Relaxed structures: R-3m Bi2Se3(0001) on P63/mmc BN(0001)

1 cell of Bi2Se3(0001) on 3 of BN(0001), with [11-20] along [1-100]; the film is strained by +4.5% and +4.5% in the plane and −5.0% along its normal. The learned potential PET-MAD placed the film on the substrate, for up to three pairs of terminations. DFT then relaxed up to 6 Å on each side of the interface, with the rest of the substrate held and the rest of the film rigid, and the same atoms of each slab alone.

The interface (18 B, 6 Bi, 18 N and 9 Se atoms), relaxed in r2SCAN+rVV10:
51
Lattice="0 4.3341 0 -3.7534 -2.1671 0 0 0 60.48" pbc="T T F"
B -3.737 -0.722 7.758
N -3.737 0.723 7.758
N -1.235 0.723 7.758
B -2.486 1.445 7.758
N -2.486 2.89 7.758
B -1.234 3.612 7.758
B -1.261 0.713 11.081
N -2.512 1.436 11.081
N -0.01 1.436 11.081
B -2.512 2.88 11.081
B -0.01 2.88 11.081
N -1.261 3.603 11.081
N -2.502 -1.445 14.45
B -1.251 -0.722 14.45
N -1.251 0.722 14.45
B -2.502 1.445 14.45
B 0 1.445 14.45
N 0 2.889 14.45
B -2.502 -1.445 17.685
N -1.251 -0.722 17.685
B -1.251 0.722 17.685
N -2.502 1.445 17.685
N 0 1.445 17.685
B 0 2.889 17.685
N -2.511 -1.447 21.023
B -1.26 -0.725 21.023
N -1.26 0.72 21.023
B -2.511 1.442 21.023
B -0.009 1.442 21.023
N -0.009 2.887 21.023
B -2.531 -1.444 24.335
N -1.279 -0.722 24.336
B -1.28 0.723 24.335
N -2.531 1.446 24.332
N -0.029 1.445 24.337
B -0.028 2.89 24.335
Se -2.505 0.128 27.676
Bi -1.255 2.3 29.122
Se -0.001 0.129 30.979
Bi -2.499 0.144 32.837
Se -1.247 2.308 34.299
Se -3.746 -2.022 36.917
Bi -2.494 0.147 38.378
Se -1.245 2.309 40.231
Bi -3.751 -2.023 42.087
Se -2.498 0.141 43.549
Se -1.244 2.311 46.168
Bi -3.745 -2.02 47.628
Se -2.491 0.144 49.459
Bi -1.246 2.311 51.328
Se -3.744 -2.025 52.76

The strained slab of R-3m Bi2Se3(0001) alone (6 Bi and 9 Se atoms), relaxed in r2SCAN+rVV10:
15
Lattice="0 4.3341 0 -3.7534 -2.1671 0 0 0 38.4" pbc="T T F"
Se -2.506 0.131 6.64
Bi -1.255 2.301 8.087
Se -0.003 0.13 9.947
Bi -2.505 0.138 11.805
Se -1.252 2.302 13.266
Se -3.751 -2.029 15.885
Bi -2.499 0.141 17.345
Se -1.25 2.303 19.199
Bi -0.003 0.138 21.055
Se -2.503 0.135 22.517
Se -1.249 2.305 25.135
Bi -3.75 -2.026 26.596
Se -2.497 0.137 28.427
Bi -1.251 2.305 30.295
Se -3.749 -2.031 31.728
